Relaxed crystal structures

KFeH4P4O14 (P-1), relaxed in r2SCAN+U+rVV10:
{"group": "P-1", "cell": {"a": 4.953, "b": 7.377, "c": 7.704, "alpha": 82.73, "beta": 83.56, "gamma": 75.21}, "sites": [["K", "1a", 0, 0, 0], ["Fe", "1c", 0, 0.5, 0], ["H", "2i", 0.115, 0.7897, 0.4205], ["H", "2i", 0.3096, -0.0082, 0.6147], ["P", "2i", 0.3192, 0.2332, 0.32], ["P", "2i", 0.4184, 0.611, 0.2371], ["O", "2i", 0.1762, 0.2657, 0.1518], ["O", "2i", 0.1711, 0.1566, 0.482], ["O", "2i", 0.2596, 0.6361, 0.0751], ["O", "2i", 0.2716, 0.4096, 0.7992], ["O", "2i", 0.3016, 0.7797, 0.3474], ["O", "2i", 0.3578, 0.433, 0.3613], ["O", "2i", 0.3799, 0.8939, 0.7147]]}

Fe3O3(PO4)·3H2O (P1), relaxed in r2SCAN+U+rVV10:
{"group": "P1", "cell": {"a": 5.632, "b": 5.706, "c": 7.368, "alpha": 89.99, "beta": 88.41, "gamma": 60.71}, "sites": [["Fe", "1a", 0, 0, 0], ["Fe", "1a", 0.3292, 0.332, 0.0088], ["Fe", "1a", 0.661, 0.6679, 0.0059], ["H", "1a", 0.0885, 0.5261, 0.3129], ["H", "1a", 0.0902, 0.0071, 0.3812], ["H", "1a", 0.3298, 0.2535, 0.3687], ["H", "1a", 0.5784, 0.739, 0.3726], ["H", "1a", 0.741, 0.4224, 0.3224], ["H", "1a", 0.8221, 0.9875, 0.3981], ["P", "1a", 0.348, 0.9941, 0.682], ["O", "1a", 0.0841, 0.9937, 0.7441], ["O", "1a", 0.2852, 0.4141, 0.2926], ["O", "1a", 0.3259, 0.9975, 0.0688], ["O", "1a", 0.3427, 0.2505, 0.7544], ["O", "1a", 0.3649, 0.9921, 0.4737], ["O", "1a", 0.5987, 0.7411, 0.7516], ["O", "1a", 0.6703, 0.3271, 0.0069], ["O", "1a", 0.7271, 0.5957, 0.2924], ["O", "1a", 0.9217, 0.0449, 0.3175], ["O", "1a", 0.998, 0.6736, 0.0068]]}

FeO(OH)·H2O (P1), relaxed in r2SCAN+U+rVV10:
{"group": "P1", "cell": {"a": 3.175, "b": 6.07, "c": 6.103, "alpha": 76.05, "beta": 78.16, "gamma": 79.92}, "sites": [["Fe", "1a", 0, 0, 0], ["Fe", "1a", 0.4863, 0.4897, 0.0373], ["O", "1a", 0.0217, 0.8818, 0.3404], ["O", "1a", 0.2127, 0.0076, 0.6772], ["O", "1a", 0.4586, 0.1759, 0.018], ["O", "1a", 0.5018, 0.3615, 0.3821], ["O", "1a", 0.6635, 0.5634, 0.6904], ["O", "1a", 0.9327, 0.6641, 0.0436], ["H", "1a", 0.0594, 0.9616, 0.4598], ["H", "1a", 0.3924, 0.2204, 0.4851], ["H", "1a", 0.4194, 0.8674, 0.6767], ["H", "1a", 0.5918, 0.4409, 0.4867], ["H", "1a", 0.8419, 0.7627, 0.4222], ["H", "1a", 0.977, 0.5376, 0.6744]]}

FeO(OH) (Pmc21), relaxed in r2SCAN+U+rVV10:
{"group": "Pmc2_1", "cell": {"a": 3.909, "b": 3.147, "c": 6.048}, "sites": [["Fe", "2a", 0, 0.1778, 0], ["O", "2a", 0, 0.3369, 0.3237], ["O", "2b", 0.5, 0.1099, 0.0635], ["H", "2b", 0.5, 0.2403, 0.209]]}

Fe3(PO4)(OH)6·3H2O (R3m), relaxed in r2SCAN+U+rVV10:
{"group": "R3m", "cell": {"a": 7.451, "c": 15.668}, "sites": [["Fe", "9b", 0.5031, 0.4969, 0], ["P", "3a", 0, 0, 0.8229], ["O", "3a", 0, 0, 0.9208], ["O", "9b", 0.5527, 0.4473, 0.1245], ["O", "9b", 0.7989, 0.2011, 0.9772], ["H", "9b", 0.8668, 0.1332, 0.9492], ["O", "9b", 0.2092, 0.7908, 0.0208], ["H", "9b", 0.1346, 0.8654, 0.0254], ["O", "9b", 0.476, 0.524, 0.8657], ["H", "18c", 0.278, 0.9313, 0.171]]}

Fe3(PO4)(OH)6·3H2O (R3m), relaxed in HSE06+D3:
{"group": "R3m", "cell": {"a": 7.428, "c": 15.737}, "sites": [["Fe", "9b", 0.5033, 0.4967, 0], ["P", "3a", 0, 0, 0.8224], ["O", "3a", 0, 0, 0.9194], ["O", "9b", 0.5528, 0.4472, 0.124], ["O", "9b", 0.7994, 0.2006, 0.9775], ["H", "9b", 0.8669, 0.1331, 0.949], ["O", "9b", 0.2093, 0.7907, 0.02], ["H", "9b", 0.1348, 0.8652, 0.0238], ["O", "9b", 0.4774, 0.5226, 0.8656], ["H", "18c", 0.2785, 0.9309, 0.1708]]}

Fe3O(HPO4)2(OH)3 (Cm), relaxed in r2SCAN+U+rVV10:
{"group": "Cm", "cell": {"a": 11.47, "b": 6.865, "c": 7.491, "beta": 122.07}, "sites": [["Fe", "2a", 0.5094, 0, 0], ["Fe", "4b", 0.7581, 0.2437, 0.0273], ["O", "2a", 0.6571, 0, 0.9592], ["O", "2a", 0.6502, 0, 0.319], ["O", "4b", 0.8482, 0.1808, 0.3314], ["P", "2a", 0.8034, 0, 0.4027], ["O", "2a", 0.8772, 0, 0.6494], ["H", "2a", 0.9769, 0, 0.7254], ["O", "2a", 0.2019, 0, 0.0843], ["O", "4b", 0.4406, 0.2298, 0.0709], ["H", "2a", 0.219, 0, 0.2258], ["H", "4b", 0.51, 0.2471, 0.2194], ["O", "2a", 0.3547, 0, 0.7105], ["O", "4b", 0.1702, 0.182, 0.734], ["P", "2a", 0.2071, 0, 0.6569], ["O", "2a", 0.1137, 0, 0.4061], ["H", "2a", 0.017, 0, 0.3633]]}

Fe3(PO4)(OH)6·6H2O (P1), relaxed in r2SCAN+U+rVV10:
{"group": "P1", "cell": {"a": 6.366, "b": 7.387, "c": 7.565, "alpha": 119.01, "beta": 95.75, "gamma": 94.58}, "sites": [["Fe", "1a", 0, 0, 0], ["Fe", "1a", 0.0012, 0.0023, 0.4939], ["Fe", "1a", 0.0144, 0.4976, 0.4894], ["H", "1a", 0.1449, 0.6644, 0.8602], ["H", "1a", 0.247, 0.3494, 0.6483], ["H", "1a", 0.3274, 0.8427, 0.5532], ["H", "1a", 0.3594, 0.5794, 0.3109], ["H", "1a", 0.3736, 0.0938, 0.7219], ["H", "1a", 0.3924, 0.1775, 0.0613], ["H", "1a", 0.3973, 0.0018, 0.1254], ["H", "1a", 0.4458, 0.5043, 0.4593], ["H", "1a", 0.5686, 0.0276, 0.5003], ["H", "1a", 0.5923, 0.7469, 0.8535], ["H", "1a", 0.6007, 0.9706, 0.8611], ["H", "1a", 0.6068, 0.8556, 0.2925], ["H", "1a", 0.6399, 0.4407, 0.6275], ["H", "1a", 0.6718, 0.2553, 0.4131], ["H", "1a", 0.8705, 0.632, 0.2781], ["H", "1a", 0.8773, 0.3435, 0.1223], ["H", "1a", 0.94, 0.239, 0.8504], ["H", "1a", 0.9441, 0.743, 0.1162], ["P", "1a", 0.5645, 0.47, 0.9746], ["O", "1a", 0.007, 0.892, 0.1941], ["O", "1a", 0.0769, 0.7256, 0.7858], ["O", "1a", 0.1029, 0.2936, 0.5667], ["O", "1a", 0.3177, 0.1106, 0.1324], ["O", "1a", 0.3192, 0.9825, 0.57], ["O", "1a", 0.3296, 0.574, 0.4374], ["O", "1a", 0.4744, 0.6322, 0.1582], ["O", "1a", 0.4787, 0.2455, 0.9234], ["O", "1a", 0.4957, 0.4965, 0.7869], ["O", "1a", 0.6647, 0.894, 0.921], ["O", "1a", 0.6715, 0.0033, 0.4054], ["O", "1a", 0.6955, 0.4082, 0.4948], ["O", "1a", 0.8105, 0.4974, 0.0186], ["O", "1a", 0.9312, 0.7092, 0.4248], ["O", "1a", 0.9387, 0.2773, 0.1973], ["O", "1a", 0.9648, 0.0938, 0.7871]]}

Fe3(PO4)(OH)6·3H2O (Cmc21), relaxed in r2SCAN+U+rVV10:
{"group": "Cmc2_1", "cell": {"a": 7.471, "b": 12.854, "c": 10.657}, "sites": [["Fe", "4a", 0, 0.1648, 0], ["Fe", "8b", 0.2433, 0.4104, 0.0001], ["H", "4a", 0, 0.2057, 0.4799], ["H", "4a", 0, 0.4686, 0.5768], ["H", "8b", 0.1059, 0.1363, 0.2436], ["H", "8b", 0.1481, 0.1202, 0.7431], ["H", "8b", 0.2036, 0.2716, 0.5781], ["H", "8b", 0.2049, 0.4073, 0.4502], ["H", "8b", 0.2498, 0.4883, 0.2411], ["P", "4a", 0, 0.329, 0.7686], ["O", "4a", 0, 0.1249, 0.1915], ["O", "4a", 0, 0.1309, 0.4718], ["O", "4a", 0, 0.2143, 0.8153], ["O", "4a", 0, 0.3309, 0.6252], ["O", "4a", 0, 0.4678, 0.0264], ["O", "8b", 0.1709, 0.3849, 0.8169], ["O", "8b", 0.1837, 0.0566, 0.9646], ["O", "8b", 0.1959, 0.2622, 0.0348], ["O", "8b", 0.2294, 0.076, 0.6948]]}

Fe3(HPO4)(H2PO4)(OH)6·6H2O (P1), relaxed in r2SCAN+U+rVV10:
{"group": "P1", "cell": {"a": 7.486, "b": 7.496, "c": 8.769, "alpha": 65.02, "beta": 64.96, "gamma": 60.16}, "sites": [["Fe", "1a", 0, 0, 0], ["Fe", "1a", 0.0051, 0.4983, 0.9948], ["Fe", "1a", 0.5057, 0.5026, 0.989], ["H", "1a", 0.0538, 0.9566, 0.4996], ["H", "1a", 0.0709, 0.4082, 0.7134], ["H", "1a", 0.098, 0.727, 0.2827], ["H", "1a", 0.1282, 0.6143, 0.6434], ["H", "1a", 0.1884, 0.0867, 0.6576], ["H", "1a", 0.2013, 0.1059, 0.0888], ["H", "1a", 0.2136, 0.4142, 0.2766], ["H", "1a", 0.3964, 0.9006, 0.9063], ["H", "1a", 0.3983, 0.3815, 0.3441], ["H", "1a", 0.3995, 0.3029, 0.9001], ["H", "1a", 0.5141, 0.9844, 0.4934], ["H", "1a", 0.5231, 0.4533, 0.4848], ["H", "1a", 0.606, 0.7019, 0.0851], ["H", "1a", 0.6068, 0.1093, 0.0832], ["H", "1a", 0.6079, 0.5769, 0.6391], ["H", "1a", 0.7157, 0.6706, 0.6843], ["H", "1a", 0.803, 0.8907, 0.9093], ["H", "1a", 0.8479, 0.5569, 0.308], ["H", "1a", 0.8656, 0.888, 0.3593], ["H", "1a", 0.9371, 0.3136, 0.3479], ["H", "1a", 0.9475, 0.1988, 0.6781], ["P", "1a", 0.4031, 0.8582, 0.3779], ["P", "1a", 0.6587, 0.1117, 0.6123], ["O", "1a", 0.0403, 0.5383, 0.738], ["O", "1a", 0.0566, 0.1718, 0.7294], ["O", "1a", 0.0735, 0.1916, 0.0454], ["O", "1a", 0.1861, 0.8231, 0.4701], ["O", "1a", 0.3121, 0.8156, 0.9444], ["O", "1a", 0.3149, 0.4311, 0.9434], ["O", "1a", 0.3204, 0.4686, 0.254], ["O", "1a", 0.3762, 0.0223, 0.462], ["O", "1a", 0.4368, 0.947, 0.1839], ["O", "1a", 0.4908, 0.3228, 0.5188], ["O", "1a", 0.5695, 0.0683, 0.8079], ["O", "1a", 0.5766, 0.6445, 0.4365], ["O", "1a", 0.6727, 0.5495, 0.7282], ["O", "1a", 0.6909, 0.5707, 0.0474], ["O", "1a", 0.693, 0.936, 0.5435], ["O", "1a", 0.6943, 0.1922, 0.0428], ["O", "1a", 0.8674, 0.1481, 0.5445], ["O", "1a", 0.9327, 0.8062, 0.9502], ["O", "1a", 0.9604, 0.8266, 0.2582], ["O", "1a", 0.9724, 0.4382, 0.2636]]}
